Relaxed structures from a DFT study of Sn on Si's site at the 30° Shockley partial in Si (Fd-3m)

They can include metastable forms and reference structures, such as a clean host or a free molecule. Learned potentials proposed many of the starting structures, and made any amorphous part.

The defect in the dipole's cell (Si575Sn), relaxed in r2SCAN:
576
Lattice="20.5541 -18.8822 0.9265 19.5229 18.8822 -0.7957 0 0 15.3992" pbc="T T T"
Si 11.994 9.023 -0.313
Si 27.567 9.825 -0.269
Si 25.38 6.676 -0.176
Si 25.36 9.024 -0.186
Si 14.233 9.807 -0.199
Si 14.259 12.174 -0.178
Si 16.549 3.531 -0.083
Si 23.223 3.532 -0.069
Si 16.499 5.887 -0.149
Si 23.171 5.885 -0.124
Si 18.724 6.667 -0.122
Si 18.706 9.023 -0.137
Si 20.929 9.807 -0.134
Si 20.939 12.163 -0.106
Si 16.501 12.952 -0.115
Si 23.158 12.95 -0.133
Si 23.193 15.306 -0.068
Si 21.016 2.741 -0.044
Si 16.56 15.311 -0.044
Si 18.802 16.106 -0.019
Si 12.379 -0.413 0.141
Si 18.912 -0.398 0.084
Si 14.55 0.387 0.069
Si 21.117 0.387 0.065
Si 27.756 0.473 0.092
Si 12.422 -2.78 0.265
Si 25.757 -2.75 0.266
Si 28.085 -6.674 0.414
Si 10.288 -6.036 0.433
Si 10.284 -3.728 0.435
Si 30.331 -5.881 0.533
Si 30.345 -3.507 0.497
Si 8.048 -6.726 0.553
Si 5.877 -2.773 0.669
Si 32.604 -2.728 0.833
Si 5.952 -0.393 0.847
Si 3.788 0.409 0.938
Si 39.554 -0.408 1.063
Si 37.364 0.397 1.114
Si 4.064 2.763 1.161
Si 6.332 3.528 1.243
Si 32.811 -0.38 1.27
Si 6.376 5.892 1.321
Si 33.113 3.607 1.425
Si 33.132 5.947 1.474
Si 8.626 6.642 1.522
Si 30.904 2.871 1.643
Si 28.699 6.718 1.603
Si 28.688 9.057 1.627
Si 10.88 9.821 1.592
Si 9.185 -0.626 1.715
Si 10.949 2.692 1.681
Si 13.136 5.875 1.684
Si 26.496 5.919 1.747
Si 15.357 9.028 1.739
Si 24.251 9.803 1.749
Si 13.173 3.513 1.764
Si 26.534 3.574 1.806
Si 19.841 5.881 1.812
Si 15.367 6.666 1.761
Si 22.057 6.666 1.802
Si 22.036 9.018 1.787
Si 17.589 9.808 1.784
Si 17.607 12.168 1.812
Si 24.253 12.151 1.773
Si 19.836 12.953 1.828
Si 17.678 2.743 1.865
Si 24.343 2.749 1.858
Si 19.894 3.526 1.871
Si 19.888 15.31 1.898
Si 22.113 16.108 1.881
Si 15.595 -0.402 2.043
Si 22.251 -0.401 1.993
Si 28.818 -0.381 2.004
Si 11.245 0.366 2.037
Si 17.799 0.39 2.006
Si 24.447 0.392 1.964
Si 17.965 -16.116 2.089
Si 20.19 -15.319 2.075
Si 20.239 -12.962 2.148
Si 20.176 -3.537 2.117
Si 15.725 -2.755 2.129
Si 22.393 -2.754 2.125
Si 15.821 -12.158 2.2
Si 22.469 -12.179 2.167
Si 15.821 -9.809 2.227
Si 22.485 -9.82 2.198
Si 18.037 -9.027 2.192
Si 24.718 -9.043 2.247
Si 18.014 -6.674 2.18
Si 24.706 -6.681 2.228
Si 13.57 -5.906 2.241
Si 20.231 -5.891 2.173
Si 13.527 -3.553 2.192
Si 26.897 -3.533 2.233
Si 11.387 -9.064 2.345
Si 26.938 -5.896 2.31
Si 9.169 -2.885 2.326
Si 29.121 -2.715 2.32
Si 30.886 0.613 2.264
Si 29.201 -9.859 2.409
Si 11.375 -6.726 2.369
Si 31.458 -6.685 2.485
Si 6.942 -5.955 2.497
Si 6.961 -3.617 2.543
Si 33.702 -5.912 2.666
Si 33.749 -3.546 2.74
Si 7.257 0.365 2.695
Si 36.015 -2.775 2.816
Si 2.719 -0.406 2.856
Si 0.53 0.399 2.907
Si 36.289 -0.419 3.03
Si 34.122 0.381 3.116
Si 7.477 2.705 3.151
Si 34.199 2.763 3.299
Si 32.026 6.717 3.418
Si 9.747 3.43 3.538
Si 29.789 3.718 3.534
Si 9.753 5.82 3.481
Si 29.786 6.027 3.538
Si 11.996 9.018 3.543
Si 11.99 6.64 3.584
Si 27.58 9.814 3.58
Si 14.316 2.733 3.73
Si 27.649 2.774 3.719
Si 16.494 5.882 3.702
Si 23.178 5.886 3.725
Si 18.719 6.665 3.728
Si 25.385 6.69 3.677
Si 18.705 9.022 3.711
Si 25.363 9.036 3.667
Si 14.233 9.81 3.654
Si 20.929 9.809 3.715
Si 14.255 12.179 3.678
Si 20.945 12.166 3.741
Si 16.497 12.953 3.741
Si 23.166 12.954 3.713
Si 21.021 2.743 3.806
Si 16.541 3.524 3.769
Si 23.228 3.532 3.78
Si 16.551 15.312 3.816
Si 23.215 15.311 3.776
Si 18.79 16.106 3.837
Si 18.946 -0.397 3.926
Si 25.517 -0.399 3.927
Si 14.436 0.383 3.949
Si 21.146 0.39 3.911
Si 27.689 0.405 3.881
Si 21.277 -16.115 3.992
Si 16.883 -15.315 4.038
Si 23.519 -15.321 4.019
Si 19.054 -2.751 4.031
Si 12.224 -0.431 4.047
Si 16.917 -12.958 4.106
Si 23.575 -12.962 4.095
Si 19.136 -12.172 4.082
Si 19.145 -9.815 4.113
Si 21.368 -9.034 4.119
Si 21.349 -6.677 4.106
Si 16.902 -5.893 4.106
Si 23.575 -5.898 4.137
Si 16.847 -3.541 4.054
Si 23.522 -3.542 4.073
Si 12.415 -2.776 4.122
Si 25.742 -2.747 4.118
Si 25.818 -12.188 4.162
Si 12.508 -9.834 4.24
Si 25.843 -9.821 4.186
Si 14.713 -9.029 4.162
Si 14.692 -6.68 4.155
Si 28.084 -9.043 4.305
Si 28.093 -6.663 4.26
Si 10.244 -5.914 4.29
Si 10.224 -3.554 4.298
Si 30.344 -3.456 4.304
Si 8.045 -6.723 4.404
Si 30.332 -5.847 4.359
Si 5.919 -2.791 4.511
Si 6.134 -0.43 4.634
Si 32.63 -2.736 4.659
Si 3.928 0.392 4.74
Si 30.937 0.613 4.721
Si 32.99 -0.404 5.018
Si 39.497 -0.407 4.95
Si 37.305 0.396 5.011
Si 4.085 2.756 5
Si 6.347 3.519 5.076
Si 33.135 3.614 5.245
Si 6.386 5.887 5.161
Si 33.14 5.951 5.318
Si 30.934 2.869 5.363
Si 8.632 6.644 5.366
Si 10.876 9.838 5.436
Si 10.922 2.678 5.547
Si 13.129 5.861 5.537
Si 28.693 6.73 5.499
Si 28.686 9.064 5.5
Si 13.159 3.495 5.619
Si 26.537 3.554 5.64
Si 26.496 5.907 5.594
Si 15.361 6.658 5.611
Si 22.057 6.667 5.648
Si 15.357 9.021 5.588
Si 22.034 9.02 5.636
Si 17.59 9.803 5.634
Si 24.247 9.809 5.599
Si 24.247 12.154 5.628
Si 28.993 -0.355 5.709
Si 17.68 2.745 5.712
Si 24.341 2.748 5.713
Si 19.895 3.529 5.718
Si 19.841 5.883 5.66
Si 17.613 12.163 5.659
Si 19.842 12.952 5.674
Si 19.897 15.309 5.741
Si 22.124 16.108 5.721
Si 15.624 -0.403 5.848
Si 17.817 0.392 5.828
Si 24.437 0.393 5.844
Si 17.956 -16.116 5.947
Si 20.184 -15.317 5.931
Si 22.241 -0.401 5.863
Si 20.236 -12.96 6
Si 15.827 -12.154 6.045
Si 22.466 -12.173 6.02
Si 22.487 -9.813 6.048
Si 18.039 -9.025 6.043
Si 18.014 -6.673 6.034
Si 20.23 -5.891 6.025
Si 13.532 -3.557 6.041
Si 20.173 -3.537 5.97
Si 15.729 -2.756 5.971
Si 22.389 -2.754 5.978
Si 11.088 0.346 5.988
Si 15.823 -9.806 6.077
Si 24.721 -9.033 6.099
Si 24.716 -6.669 6.077
Si 13.575 -5.909 6.084
Si 26.919 -3.51 6.075
Si 11.387 -9.066 6.17
Si 11.378 -6.73 6.17
Si 26.951 -5.879 6.155
Si 29.156 -2.689 6.151
Si 29.203 -9.855 6.256
Si 31.447 -6.659 6.325
Si 9.143 -2.873 6.304
Si 6.935 -5.957 6.352
Si 6.943 -3.62 6.423
Si 33.693 -5.9 6.522
Si 33.734 -3.531 6.602
Si 7.091 0.394 6.65
Si 35.998 -2.766 6.674
Si 2.784 -0.405 6.651
Si 0.594 0.399 6.712
Si 36.167 -0.402 6.923
Si 9.141 -0.622 6.961
Si 33.963 0.421 7.024
Si 7.448 2.723 7.021
Si 34.164 2.784 7.155
Si 9.746 5.827 7.333
Si 32.031 6.72 7.265
Si 9.732 3.439 7.394
Si 29.846 3.561 7.36
Si 29.828 5.919 7.376
Si 11.986 6.642 7.43
Si 11.996 9.02 7.383
Si 27.565 9.83 7.43
Si 25.375 6.686 7.517
Si 25.358 9.031 7.511
Si 14.234 9.807 7.499
Si 14.261 12.175 7.52
Si 27.854 0.426 7.633
Si 14.33 2.733 7.577
Si 27.659 2.774 7.555
Si 16.548 3.531 7.618
Si 23.221 3.533 7.628
Si 16.499 5.887 7.552
Si 23.169 5.886 7.574
Si 18.724 6.668 7.579
Si 18.706 9.024 7.563
Si 20.929 9.808 7.566
Si 20.939 12.164 7.594
Si 16.503 12.951 7.583
Si 23.157 12.952 7.568
Si 23.193 15.308 7.633
Si 25.638 -0.391 7.739
Si 21.014 2.742 7.655
Si 16.563 15.31 7.654
Si 18.805 16.106 7.679
Si 21.292 -16.114 7.834
Si 12.377 -0.413 7.841
Si 18.904 -0.399 7.782
Si 14.549 0.387 7.77
Si 21.105 0.388 7.761
Si 16.866 -15.316 7.891
Si 23.532 -15.322 7.859
Si 23.582 -12.963 7.938
Si 19.133 -12.172 7.934
Si 16.839 -3.538 7.906
Si 23.533 -3.533 7.92
Si 19.047 -2.751 7.883
Si 16.911 -12.958 7.957
Si 25.825 -12.193 8.006
Si 19.147 -9.815 7.963
Si 25.846 -9.824 8.033
Si 14.708 -9.032 8.012
Si 21.371 -9.031 7.97
Si 14.682 -6.682 8.007
Si 21.356 -6.673 7.955
Si 16.893 -5.891 7.957
Si 23.583 -5.891 7.985
Si 12.422 -2.779 7.965
Si 25.759 -2.742 7.961
Si 12.494 -9.816 8.09
Si 28.09 -6.66 8.11
Si 10.288 -6.034 8.133
Si 10.283 -3.726 8.134
Si 28.085 -9.042 8.153
Si 30.326 -5.837 8.212
Si 30.331 -3.442 8.161
Si 8.047 -6.722 8.252
Si 5.878 -2.773 8.369
Si 32.605 -2.716 8.527
Si 5.952 -0.392 8.547
Si 3.788 0.41 8.638
Si 39.567 -0.408 8.757
Si 37.382 0.399 8.802
Si 4.064 2.764 8.86
Si 6.332 3.529 8.942
Si 32.845 -0.373 8.958
Si 6.377 5.893 9.019
Si 33.123 3.615 9.121
Si 33.137 5.953 9.171
Si 8.626 6.645 9.22
Si 30.909 2.896 9.321
Si 28.698 6.727 9.3
Si 28.687 9.062 9.326
Si 10.88 9.827 9.278
Si 9.185 -0.625 9.416
Si 10.949 2.692 9.382
Si 13.136 5.876 9.383
Si 26.497 5.919 9.426
Si 15.357 9.028 9.439
Si 24.252 9.803 9.449
Si 13.173 3.513 9.464
Si 26.536 3.573 9.471
Si 19.841 5.881 9.512
Si 15.367 6.666 9.461
Si 22.058 6.666 9.501
Si 22.037 9.018 9.487
Si 17.589 9.809 9.485
Si 17.607 12.169 9.513
Si 24.253 12.151 9.474
Si 19.836 12.954 9.528
Si 28.846 -0.367 9.625
Si 24.456 0.391 9.634
Si 17.678 2.743 9.565
Si 24.345 2.748 9.551
Si 19.894 3.527 9.57
Si 19.888 15.311 9.599
Si 22.113 16.108 9.582
Si 15.595 -0.401 9.744
Si 22.256 -0.4 9.673
Si 11.245 0.366 9.738
Si 17.799 0.391 9.707
Si 17.97 -16.114 9.787
Si 20.194 -15.318 9.773
Si 20.242 -12.96 9.847
Si 20.179 -3.535 9.816
Si 15.725 -2.754 9.829
Si 22.396 -2.752 9.824
Si 15.825 -12.153 9.898
Si 22.471 -12.177 9.866
Si 15.824 -9.805 9.926
Si 22.488 -9.817 9.897
Si 18.039 -9.024 9.89
Si 24.721 -9.039 9.946
Si 18.016 -6.672 9.879
Si 24.711 -6.676 9.927
Si 13.571 -5.905 9.941
Si 20.233 -5.889 9.871
Si 13.527 -3.552 9.892
Si 26.907 -3.523 9.927
Si 30.914 0.635 9.901
Si 11.388 -9.062 10.044
Si 26.944 -5.889 10.008
Si 9.169 -2.885 10.026
Si 29.13 -2.698 10.02
Si 29.201 -9.856 10.105
Si 11.375 -6.725 10.068
Si 31.458 -6.677 10.16
Si 6.942 -5.955 10.198
Si 6.961 -3.617 10.244
Si 33.702 -5.908 10.361
Si 33.748 -3.542 10.435
Si 7.256 0.365 10.396
Si 36.018 -2.774 10.512
Si 2.718 -0.405 10.557
Si 0.529 0.399 10.607
Si 36.32 -0.421 10.717
Si 34.166 0.384 10.799
Si 7.477 2.705 10.851
Si 34.205 2.768 10.997
Si 32.03 6.721 11.116
Si 9.747 3.431 11.237
Si 29.793 3.726 11.22
Si 9.752 5.822 11.179
Si 29.788 6.033 11.233
Si 11.994 9.024 11.236
Si 11.988 6.644 11.281
Si 27.581 9.811 11.281
Si 27.638 0.463 11.435
Si 14.317 2.734 11.43
Si 27.639 2.811 11.391
Si 16.494 5.882 11.402
Si 23.181 5.884 11.423
Si 18.72 6.665 11.429
Si 25.391 6.679 11.37
Si 18.705 9.023 11.412
Si 25.367 9.028 11.363
Si 14.231 9.812 11.352
Si 20.929 9.808 11.415
Si 14.253 12.181 11.376
Si 20.944 12.165 11.441
Si 16.495 12.954 11.44
Si 23.166 12.952 11.415
Si 21.025 2.742 11.503
Si 16.542 3.525 11.469
Si 23.232 3.53 11.476
Si 16.548 15.314 11.515
Si 23.215 15.31 11.477
Si 18.788 16.107 11.537
Si 18.954 -0.396 11.622
Si 25.504 -0.397 11.6
Si 21.158 0.389 11.602
Si 21.276 -16.115 11.692
Si 16.888 -15.311 11.735
Si 23.518 -15.322 11.719
Si 19.057 -2.749 11.73
Si 12.225 -0.43 11.747
Si 14.437 0.384 11.651
Si 16.921 -12.954 11.804
Si 23.575 -12.963 11.794
Si 19.14 -12.17 11.781
Si 19.147 -9.813 11.812
Si 21.37 -9.032 11.818
Si 21.351 -6.675 11.805
Si 16.904 -5.891 11.805
Si 23.577 -5.898 11.835
Si 16.849 -3.539 11.754
Si 23.531 -3.539 11.773
Si 12.415 -2.776 11.823
Si 25.755 -2.745 11.816
Si 25.818 -12.19 11.861
Si 12.51 -9.83 11.939
Si 25.843 -9.823 11.885
Si 14.715 -9.026 11.861
Si 14.694 -6.678 11.854
Si 28.084 -9.044 12.002
Si 28.094 -6.665 11.958
Si 10.245 -5.915 11.99
Si 30.343 -5.865 12.045
Si 10.225 -3.555 11.998
Si 30.356 -3.485 11.995
Si 8.045 -6.725 12.105
Si 5.918 -2.792 12.211
Si 6.132 -0.43 12.335
Si 31.076 0.685 12.314
Si 32.634 -2.735 12.357
Si 3.925 0.392 12.442
Si 33.052 -0.409 12.698
Si 39.495 -0.407 12.653
Si 37.302 0.396 12.715
Si 4.083 2.755 12.7
Si 6.346 3.518 12.776
Si 33.151 3.638 12.944
Si 6.385 5.886 12.861
Si 30.955 2.899 13.048
Si 33.151 5.969 13.018
Si 8.631 6.643 13.066
Si 10.876 9.834 13.134
Si 10.921 2.678 13.246
Si 13.127 5.865 13.236
Si 28.697 6.721 13.201
Si 28.688 9.058 13.201
Si 13.158 3.498 13.318
Si 26.537 3.55 13.34
Si 26.498 5.903 13.294
Si 15.36 6.659 13.311
Si 22.06 6.665 13.347
Si 15.355 9.022 13.287
Si 22.036 9.017 13.335
Si 17.588 9.804 13.333
Si 24.251 9.8 13.298
Si 24.249 12.148 13.327
Sn 29.027 -0.357 13.441
Si 17.683 2.744 13.411
Si 24.34 2.749 13.412
Si 19.899 3.527 13.417
Si 19.844 5.881 13.359
Si 17.61 12.164 13.359
Si 19.84 12.952 13.374
Si 19.895 15.31 13.441
Si 22.122 16.108 13.421
Si 15.63 -0.402 13.548
Si 17.826 0.392 13.527
Si 24.444 0.395 13.536
Si 17.954 -16.116 13.647
Si 20.182 -15.32 13.631
Si 22.248 -0.4 13.558
Si 20.234 -12.963 13.7
Si 22.463 -12.178 13.719
Si 15.836 -12.143 13.744
Si 22.482 -9.821 13.748
Si 18.043 -9.02 13.742
Si 18.016 -6.669 13.733
Si 20.233 -5.889 13.724
Si 13.534 -3.557 13.74
Si 20.177 -3.535 13.668
Si 15.731 -2.755 13.671
Si 22.394 -2.753 13.676
Si 11.089 0.347 13.687
Si 15.828 -9.798 13.776
Si 24.714 -9.047 13.798
Si 24.704 -6.688 13.776
Si 13.576 -5.909 13.784
Si 26.907 -3.547 13.782
Si 11.388 -9.068 13.87
Si 11.379 -6.731 13.869
Si 26.935 -5.907 13.855
Si 29.176 -2.869 13.894
Si 29.201 -9.857 13.955
Si 31.448 -6.667 14.025
Si 9.143 -2.874 14.004
Si 6.936 -5.959 14.052
Si 6.943 -3.622 14.123
Si 33.692 -5.902 14.222
Si 33.733 -3.533 14.302
Si 7.091 0.393 14.349
Si 35.995 -2.765 14.375
Si 2.779 -0.405 14.354
Si 0.587 0.398 14.418
Si 36.157 -0.401 14.629
Si 9.141 -0.622 14.66
Si 33.95 0.422 14.735
Si 7.448 2.723 14.721
Si 34.158 2.786 14.856
Si 9.745 5.827 15.034
Si 32.03 6.717 14.966
Si 9.732 3.439 15.093
Si 29.85 3.535 15.068
Si 29.831 5.9 15.079
Si 11.984 6.644 15.132
Si 14.331 2.734 15.276
Si 27.643 2.802 15.282
Si 21.289 -16.116 15.535
Si 25.59 -0.398 15.463
Si 16.862 -15.317 15.592
Si 23.529 -15.325 15.559
Si 23.579 -12.966 15.638
Si 19.131 -12.174 15.634
Si 16.841 -3.538 15.605
Si 23.531 -3.538 15.62
Si 19.049 -2.751 15.582
Si 16.909 -12.959 15.658
Si 25.822 -12.198 15.706
Si 19.145 -9.816 15.663
Si 25.842 -9.83 15.733
Si 14.708 -9.033 15.712
Si 21.369 -9.034 15.67
Si 14.682 -6.683 15.707
Si 21.353 -6.676 15.655
Si 16.893 -5.891 15.657
Si 23.579 -5.897 15.685
Si 12.493 -9.819 15.791
Si 28.081 -9.052 15.854
